Relaxed crystal structures

SrLaSi4 (I-4m2), relaxed in r2SCAN:
{"group": "I-4m2", "cell": {"a": 4.442, "c": 13.613}, "sites": [["Sr", "2a", 0, 0, 0], ["La", "2c", 0, 0.5, 0.25], ["Si", "4e", 0, 0, 0.4135], ["Si", "4f", 0, 0.5, 0.6659]]}

SrCaSi4 (I-4m2), relaxed in r2SCAN:
{"group": "I-4m2", "cell": {"a": 4.357, "c": 13.663}, "sites": [["Sr", "2a", 0, 0, 0], ["Ca", "2c", 0, 0.5, 0.25], ["Si", "4e", 0, 0, 0.4143], ["Si", "4f", 0, 0.5, 0.6665]]}

TiTaSi4 (Amm2), relaxed in r2SCAN:
{"group": "Amm2", "cell": {"a": 3.579, "b": 3.532, "c": 13.721}, "sites": [["Ta", "2a", 0, 0, 0], ["Ti", "2b", 0.5, 0, 0.2118], ["Si", "2a", 0, 0, 0.3533], ["Si", "2a", 0, 0, 0.6701], ["Si", "2b", 0.5, 0, 0.554], ["Si", "2b", 0.5, 0, 0.8543]]}
